Relaxed structures from a DFT study of CoCp2 adsorbed on Ru(0001), with a quarter layer of O in hcp hollows (2×2)

They can include metastable forms and reference structures, such as a clean host or a free molecule. Learned potentials proposed many of the starting structures, and made any amorphous part.

A slab (C10CoH10O4Ru64), relaxed in r2SCAN+rVV10 with the first 32 atoms held:
89
Lattice="10.788 0 0 -5.394 9.3427 0 0 0 28" pbc="T T F"
Ru 0 1.557 5
Ru 2.697 1.557 5
Ru 5.394 1.557 5
Ru 8.091 1.557 5
Ru -1.349 3.893 5
Ru 1.349 3.893 5
Ru 4.045 3.893 5
Ru 6.743 3.893 5
Ru -2.697 6.229 5
Ru 0 6.229 5
Ru 2.697 6.229 5
Ru 5.394 6.229 5
Ru -4.045 8.564 5
Ru -1.349 8.564 5
Ru 1.349 8.564 5
Ru 4.045 8.564 5
Ru 1.349 0.779 7.126
Ru 4.045 0.779 7.126
Ru 6.743 0.779 7.126
Ru 9.44 0.779 7.126
Ru 0 3.114 7.126
Ru 2.697 3.114 7.126
Ru 5.394 3.114 7.126
Ru 8.091 3.114 7.126
Ru -1.349 5.45 7.126
Ru 1.349 5.45 7.126
Ru 4.045 5.45 7.126
Ru 6.743 5.45 7.126
Ru -2.697 7.786 7.126
Ru 0 7.786 7.126
Ru 2.697 7.786 7.126
Ru 5.394 7.786 7.126
Ru 0.005 1.554 9.213
Ru 5.401 1.553 9.217
Ru -1.319 3.907 9.246
Ru -2.691 6.222 9.214
Ru 2.704 6.225 9.214
Ru 2.699 1.525 9.269
Ru 8.088 1.534 9.274
Ru 1.323 3.906 9.265
Ru 4.071 3.902 9.273
Ru 6.721 3.897 9.27
Ru 0.004 6.199 9.269
Ru 5.394 6.199 9.267
Ru -4.018 8.575 9.269
Ru -1.376 8.578 9.267
Ru 1.374 8.575 9.274
Ru 4.019 8.575 9.264
Ru 9.378 0.722 11.342
Ru 2.69 3.114 11.263
Ru 6.665 5.422 11.342
Ru -0.002 7.78 11.263
Ru 5.394 7.785 11.262
Ru 1.43 0.728 11.369
Ru 3.965 0.732 11.364
Ru 6.819 0.715 11.367
Ru 8.078 3.106 11.352
Ru 0.018 3.197 11.351
Ru 5.378 3.2 11.363
Ru -1.259 5.419 11.355
Ru 1.275 5.407 11.364
Ru 4.129 5.402 11.366
Ru -2.7 7.872 11.367
Ru 2.699 7.871 11.366
O 5.385 1.544 12.501
O 0.007 1.556 12.519
O -2.689 6.225 12.52
O 2.702 6.223 12.508
H -2.013 3.499 12.984
C 7.878 2.985 13.564
H 8.872 1.051 14.113
H 6.689 4.81 14.099
C 8.163 1.823 14.372
H 0.418 3.551 14.397
C 7.007 3.813 14.364
H -1.021 5.808 14.565
C -0.158 3.87 15.256
C -0.919 5.067 15.346
C 7.364 1.871 15.546
C 6.648 3.103 15.541
Co 8.644 3.439 15.498
H 7.334 1.119 16.32
H 5.977 3.454 16.31
C -0.378 3.118 16.451
C -1.604 5.06 16.601
H 0.028 2.14 16.659
H -2.294 5.815 16.944
C -1.256 3.863 17.293
H -1.634 3.55 18.254

A slab (C10CoH10O4Ru64), relaxed in r2SCAN+rVV10 with the first 32 atoms held:
89
Lattice="10.788 0 0 -5.394 9.3427 0 0 0 28" pbc="T T F"
Ru 0 1.557 5
Ru 2.697 1.557 5
Ru 5.394 1.557 5
Ru 8.091 1.557 5
Ru -1.349 3.893 5
Ru 1.349 3.893 5
Ru 4.045 3.893 5
Ru 6.743 3.893 5
Ru -2.697 6.229 5
Ru 0 6.229 5
Ru 2.697 6.229 5
Ru 5.394 6.229 5
Ru -4.045 8.564 5
Ru -1.349 8.564 5
Ru 1.349 8.564 5
Ru 4.045 8.564 5
Ru 1.349 0.779 7.126
Ru 4.045 0.779 7.126
Ru 6.743 0.779 7.126
Ru 9.44 0.779 7.126
Ru 0 3.114 7.126
Ru 2.697 3.114 7.126
Ru 5.394 3.114 7.126
Ru 8.091 3.114 7.126
Ru -1.349 5.45 7.126
Ru 1.349 5.45 7.126
Ru 4.045 5.45 7.126
Ru 6.743 5.45 7.126
Ru -2.697 7.786 7.126
Ru 0 7.786 7.126
Ru 2.697 7.786 7.126
Ru 5.394 7.786 7.126
Ru 5.401 1.55 9.214
Ru 0.007 1.553 9.214
Ru -2.687 6.226 9.214
Ru 2.704 6.225 9.216
Ru -1.375 8.58 9.242
Ru 2.704 1.526 9.269
Ru 8.1 1.528 9.268
Ru -1.319 3.9 9.268
Ru 1.326 3.906 9.27
Ru 4.077 3.903 9.269
Ru 6.719 3.906 9.265
Ru 0.011 6.206 9.273
Ru 5.401 6.197 9.268
Ru -4.015 8.574 9.269
Ru 1.374 8.566 9.273
Ru 4.023 8.577 9.27
Ru 6.831 0.747 11.345
Ru 2.701 3.109 11.263
Ru 8.092 3.114 11.261
Ru -1.277 5.389 11.345
Ru 0.013 7.778 11.35
Ru 5.4 7.785 11.262
Ru 1.432 0.731 11.364
Ru 9.366 0.736 11.366
Ru 3.967 0.753 11.353
Ru 0 3.2 11.366
Ru 5.397 3.201 11.367
Ru 1.282 5.391 11.363
Ru 4.135 5.399 11.364
Ru 6.669 5.404 11.367
Ru -2.713 7.867 11.352
Ru 2.715 7.873 11.364
O 0.011 1.551 12.508
O 5.401 1.554 12.52
O -2.69 6.224 12.52
O 2.718 6.216 12.5
H -0.675 8.175 12.989
C 0.219 7.66 13.566
H 6.795 0.146 14.108
H -0.764 5.717 14.107
C -0.058 6.492 14.367
C 1.088 8.488 14.368
H 3.614 1.047 14.502
H -3.134 8.075 14.462
C 3.559 0.334 15.315
C -2.552 8.451 15.293
C 0.744 6.537 15.539
C 1.453 7.772 15.54
Co -0.548 8.099 15.502
H 0.779 5.781 16.309
H 2.123 8.123 16.31
C -2.279 7.76 16.514
C 4.275 0.404 16.55
H 4.946 1.197 16.843
H -2.644 6.779 16.774
C -1.409 8.57 17.301
H -0.998 8.313 18.265

A slab (C10CoH10O4Ru64, net moment 0.3 μB), relaxed in r2SCAN+rVV10 with the first 32 atoms held:
89
Lattice="10.788 0 0 -5.394 9.3427 0 0 0 28" pbc="T T F"
Ru 0 1.557 5
Ru 2.697 1.557 5
Ru 5.394 1.557 5
Ru 8.091 1.557 5
Ru -1.349 3.893 5
Ru 1.349 3.893 5
Ru 4.045 3.893 5
Ru 6.743 3.893 5
Ru -2.697 6.229 5
Ru 0 6.229 5
Ru 2.697 6.229 5
Ru 5.394 6.229 5
Ru -4.045 8.564 5
Ru -1.349 8.564 5
Ru 1.349 8.564 5
Ru 4.045 8.564 5
Ru 1.349 0.779 7.126
Ru 4.045 0.779 7.126
Ru 6.743 0.779 7.126
Ru 9.44 0.779 7.126
Ru 0 3.114 7.126
Ru 2.697 3.114 7.126
Ru 5.394 3.114 7.126
Ru 8.091 3.114 7.126
Ru -1.349 5.45 7.126
Ru 1.349 5.45 7.126
Ru 4.045 5.45 7.126
Ru 6.743 5.45 7.126
Ru -2.697 7.786 7.126
Ru 0 7.786 7.126
Ru 2.697 7.786 7.126
Ru 5.394 7.786 7.126
Ru 0.008 1.552 9.217
Ru 5.402 1.553 9.217
Ru -2.691 6.226 9.215
Ru 2.705 6.226 9.216
Ru 2.702 1.527 9.271
Ru 8.096 1.526 9.269
Ru -1.32 3.903 9.264
Ru 1.323 3.907 9.262
Ru 4.074 3.905 9.271
Ru 6.715 3.909 9.265
Ru 0.005 6.2 9.264
Ru 5.397 6.199 9.268
Ru -4.016 8.576 9.27
Ru -1.375 8.58 9.267
Ru 1.378 8.576 9.271
Ru 4.019 8.579 9.267
Ru 2.695 3.116 11.263
Ru 8.092 3.114 11.261
Ru 0 7.785 11.262
Ru 5.394 7.787 11.263
Ru 1.434 0.73 11.369
Ru 3.97 0.735 11.369
Ru 6.828 0.731 11.37
Ru 9.366 0.737 11.366
Ru 0.002 3.203 11.36
Ru 5.395 3.204 11.368
Ru -1.266 5.402 11.355
Ru 1.274 5.407 11.357
Ru 4.129 5.402 11.369
Ru 6.668 5.41 11.361
Ru -2.696 7.872 11.367
Ru 2.696 7.872 11.369
O 0.012 1.556 12.52
O 5.401 1.556 12.505
O -2.69 6.224 12.523
O 2.7 6.222 12.513
H 7.919 4.223 13.803
H -0.899 6.669 14.028
H -0.92 2.408 14.244
H 1.09 4.881 14.222
C 8.209 3.815 14.763
C -0.456 6.313 14.948
C -1.541 2.872 15
C 0.587 5.353 15.055
Co -1.109 4.634 15.94
C 7.693 4.228 16.023
H 6.927 4.973 16.172
C -0.897 6.624 16.266
C -1.435 2.68 16.412
C 0.811 5.091 16.442
H -1.71 7.289 16.513
H 1.521 4.384 16.841
H -0.718 2.043 16.907
C 8.392 3.515 17.047
C -0.102 5.883 17.194
H 8.249 3.628 18.111
H -0.21 5.885 18.268

A slab (C10CoH10O4Ru64, net moment 0.9 μB), relaxed in r2SCAN+rVV10 with the first 32 atoms held:
89
Lattice="10.788 0 0 -5.394 9.3427 0 0 0 28" pbc="T T F"
Ru 0 1.557 5
Ru 2.697 1.557 5
Ru 5.394 1.557 5
Ru 8.091 1.557 5
Ru -1.349 3.893 5
Ru 1.349 3.893 5
Ru 4.045 3.893 5
Ru 6.743 3.893 5
Ru -2.697 6.229 5
Ru 0 6.229 5
Ru 2.697 6.229 5
Ru 5.394 6.229 5
Ru -4.045 8.564 5
Ru -1.349 8.564 5
Ru 1.349 8.564 5
Ru 4.045 8.564 5
Ru 1.349 0.779 7.126
Ru 4.045 0.779 7.126
Ru 6.743 0.779 7.126
Ru 9.44 0.779 7.126
Ru 0 3.114 7.126
Ru 2.697 3.114 7.126
Ru 5.394 3.114 7.126
Ru 8.091 3.114 7.126
Ru -1.349 5.45 7.126
Ru 1.349 5.45 7.126
Ru 4.045 5.45 7.126
Ru 6.743 5.45 7.126
Ru -2.697 7.786 7.126
Ru 0 7.786 7.126
Ru 2.697 7.786 7.126
Ru 5.394 7.786 7.126
Ru 0.009 1.553 9.213
Ru 5.4 1.553 9.214
Ru -2.69 6.225 9.216
Ru 2.704 6.224 9.213
Ru 2.701 1.527 9.27
Ru 8.095 1.536 9.275
Ru -1.327 3.901 9.273
Ru 1.326 3.908 9.266
Ru 4.072 3.904 9.269
Ru 6.725 3.904 9.27
Ru 0.006 6.199 9.27
Ru 5.398 6.199 9.27
Ru -4.018 8.577 9.269
Ru -1.374 8.58 9.266
Ru 1.377 8.572 9.269
Ru 4.02 8.575 9.266
Ru 9.373 0.723 11.35
Ru 2.697 3.114 11.264
Ru 8.091 3.115 11.313
Ru -0.001 7.785 11.264
Ru 5.394 7.785 11.264
Ru 1.431 0.732 11.367
Ru 3.97 0.735 11.365
Ru 6.82 0.719 11.353
Ru 0.01 3.198 11.353
Ru 5.385 3.196 11.353
Ru -1.259 5.41 11.36
Ru 1.273 5.405 11.365
Ru 4.13 5.4 11.365
Ru 6.663 5.414 11.358
Ru -2.697 7.88 11.359
Ru 2.698 7.873 11.366
O 5.404 1.545 12.51
O -0.001 1.552 12.512
O -2.689 6.24 12.492
O 2.704 6.224 12.504
H 8.176 1.858 13.632
C 8.128 2.907 13.897
H 5.934 3.218 14.212
H -0.509 3.397 14.28
C 6.94 3.589 14.332
C -1.546 3.682 14.372
C 7.322 4.819 14.937
C -2.046 4.877 14.961
H 6.648 5.576 15.308
H -1.449 5.685 15.353
Co 8.077 3.245 15.991
H 8.206 0.455 16.262
C 8.145 1.367 16.835
H 5.946 1.733 16.967
H -0.502 1.945 17.095
C 6.951 2.05 17.2
C 9.243 2.163 17.266
C 7.313 3.241 17.909
C 8.727 3.309 17.952
H 6.626 3.976 18.298
H -1.476 4.107 18.381

A slab (C10CoH10O4Ru64), relaxed in rev-vdW-DF2 with the first 32 atoms held:
89
Lattice="10.8452 0 0 -5.4226 9.3922 0 0 0 28.1484" pbc="T T F"
Ru 0 1.565 5.027
Ru 2.711 1.565 5.027
Ru 5.423 1.565 5.027
Ru 8.134 1.565 5.027
Ru -1.356 3.914 5.027
Ru 1.356 3.914 5.027
Ru 4.066 3.914 5.027
Ru 6.779 3.914 5.027
Ru -2.711 6.262 5.027
Ru 0 6.262 5.027
Ru 2.711 6.262 5.027
Ru 5.423 6.262 5.027
Ru -4.066 8.609 5.027
Ru -1.356 8.609 5.027
Ru 1.356 8.609 5.027
Ru 4.066 8.609 5.027
Ru 1.356 0.783 7.164
Ru 4.066 0.783 7.164
Ru 6.779 0.783 7.164
Ru 9.49 0.783 7.164
Ru 0 3.131 7.164
Ru 2.711 3.131 7.164
Ru 5.423 3.131 7.164
Ru 8.134 3.131 7.164
Ru -1.356 5.479 7.164
Ru 1.356 5.479 7.164
Ru 4.066 5.479 7.164
Ru 6.779 5.479 7.164
Ru -2.711 7.827 7.164
Ru 0 7.827 7.164
Ru 2.711 7.827 7.164
Ru 5.423 7.827 7.164
Ru 2.713 1.536 9.316
Ru 8.132 1.544 9.321
Ru 0.005 1.562 9.263
Ru 5.428 1.561 9.268
Ru -1.328 3.926 9.297
Ru 1.332 3.926 9.312
Ru 4.091 3.922 9.32
Ru 6.758 3.918 9.32
Ru 0.004 6.233 9.316
Ru 5.423 6.233 9.315
Ru -2.705 6.256 9.264
Ru 2.718 6.258 9.266
Ru -4.042 8.62 9.316
Ru -1.381 8.622 9.314
Ru 1.379 8.619 9.319
Ru 4.043 8.619 9.31
Ru 2.705 3.13 11.326
Ru -0.002 7.822 11.325
Ru 5.423 7.827 11.324
Ru 1.436 0.733 11.428
Ru 3.988 0.738 11.423
Ru 6.853 0.721 11.423
Ru 9.432 0.728 11.399
Ru 8.12 3.122 11.405
Ru 0.018 3.211 11.411
Ru 5.407 3.215 11.425
Ru -1.269 5.449 11.414
Ru 1.284 5.438 11.423
Ru 4.148 5.433 11.426
Ru 6.702 5.452 11.403
Ru -2.715 7.911 11.427
Ru 2.712 7.91 11.425
O 0.007 1.563 12.587
O 5.415 1.553 12.567
O -2.703 6.258 12.584
O 2.716 6.256 12.575
H -1.996 3.462 13.09
C 7.93 3.004 13.659
H 8.74 0.953 14.138
H 6.88 4.909 14.243
C 8.094 1.783 14.42
C 7.108 3.871 14.475
H -0.409 5.214 14.533
H 0.464 2.687 14.876
C -0.572 4.6 15.42
C 7.265 1.847 15.578
C 6.656 3.14 15.613
C -0.105 3.265 15.604
Co 8.69 3.301 15.633
H 7.142 1.058 16.316
H 5.985 3.513 16.384
C -1.372 4.947 16.557
H -1.903 5.886 16.693
C -0.601 2.792 16.865
H -0.443 1.798 17.276
C -1.372 3.837 17.462
H -1.903 3.782 18.409

A slab (C10CoH10O4Ru64), relaxed in vdW-DF2 with the first 32 atoms held:
89
Lattice="11.1785 0 0 -5.5893 9.6809 0 0 0 29.0136" pbc="T T F"
Ru 0 1.613 5.181
Ru 2.795 1.613 5.181
Ru 5.589 1.613 5.181
Ru 8.384 1.613 5.181
Ru -1.398 4.034 5.181
Ru 1.398 4.034 5.181
Ru 4.191 4.034 5.181
Ru 6.987 4.034 5.181
Ru -2.795 6.455 5.181
Ru 0 6.455 5.181
Ru 2.795 6.455 5.181
Ru 5.589 6.455 5.181
Ru -4.191 8.874 5.181
Ru -1.398 8.874 5.181
Ru 1.398 8.874 5.181
Ru 4.191 8.874 5.181
Ru 1.398 0.807 7.384
Ru 4.191 0.807 7.384
Ru 6.987 0.807 7.384
Ru 9.782 0.807 7.384
Ru 0 3.227 7.384
Ru 2.795 3.227 7.384
Ru 5.589 3.227 7.384
Ru 8.384 3.227 7.384
Ru -1.398 5.647 7.384
Ru 1.398 5.647 7.384
Ru 4.191 5.647 7.384
Ru 6.987 5.647 7.384
Ru -2.795 8.068 7.384
Ru 0 8.068 7.384
Ru 2.795 8.068 7.384
Ru 5.589 8.068 7.384
Ru 0.006 1.608 9.544
Ru 5.596 1.61 9.545
Ru -2.791 6.452 9.543
Ru 2.803 6.452 9.544
Ru 2.799 1.579 9.609
Ru 8.389 1.579 9.608
Ru -1.367 4.046 9.6
Ru 1.37 4.05 9.597
Ru 4.224 4.048 9.609
Ru 6.956 4.052 9.604
Ru 0.005 6.421 9.598
Ru 5.593 6.42 9.608
Ru -4.161 8.889 9.608
Ru -1.429 8.893 9.602
Ru 1.431 8.889 9.606
Ru 4.163 8.892 9.605
Ru 2.792 3.229 11.666
Ru 8.384 3.229 11.663
Ru 0 8.068 11.659
Ru 5.588 8.068 11.668
Ru 1.494 0.752 11.787
Ru 4.103 0.755 11.784
Ru 7.085 0.75 11.785
Ru 9.694 0.759 11.786
Ru 0 3.329 11.77
Ru 5.589 3.33 11.785
Ru -1.301 5.593 11.767
Ru 1.309 5.596 11.77
Ru 4.289 5.591 11.787
Ru 6.901 5.599 11.784
Ru -2.796 8.166 11.782
Ru 2.793 8.168 11.784
O 0.009 1.621 12.927
O 5.595 1.609 12.916
O -2.779 6.446 12.937
O 2.794 6.445 12.93
H -0.899 7.578 14.454
H -2.526 4.705 14.669
H -0.145 3.445 14.846
H 1.534 6.476 14.868
C -0.417 7.442 15.409
C -2.025 4.42 15.581
C 0.864 6.84 15.633
C -0.751 3.77 15.677
Co -0.655 5.693 16.578
C -0.983 7.774 16.682
H -1.95 8.223 16.841
C -2.482 4.696 16.91
C 1.087 6.796 17.047
C -0.42 3.649 17.066
H 7.777 5.198 17.167
H 0.486 3.22 17.462
H 1.955 6.383 17.536
C -0.054 7.372 17.699
C -1.49 4.221 17.832
H -0.196 7.471 18.764
H -1.532 4.297 18.906
